Relaxed crystal structures

RbAuTe (Pmma), relaxed in r2SCAN:
{"group": "Pmma", "cell": {"a": 7.739, "b": 5.318, "c": 5.749}, "sites": [["Au", "2a", 0, 0, 0], ["Te", "2e", 0.25, 0, 0.3004], ["Rb", "2f", 0.25, 0.5, 0.7596]]}
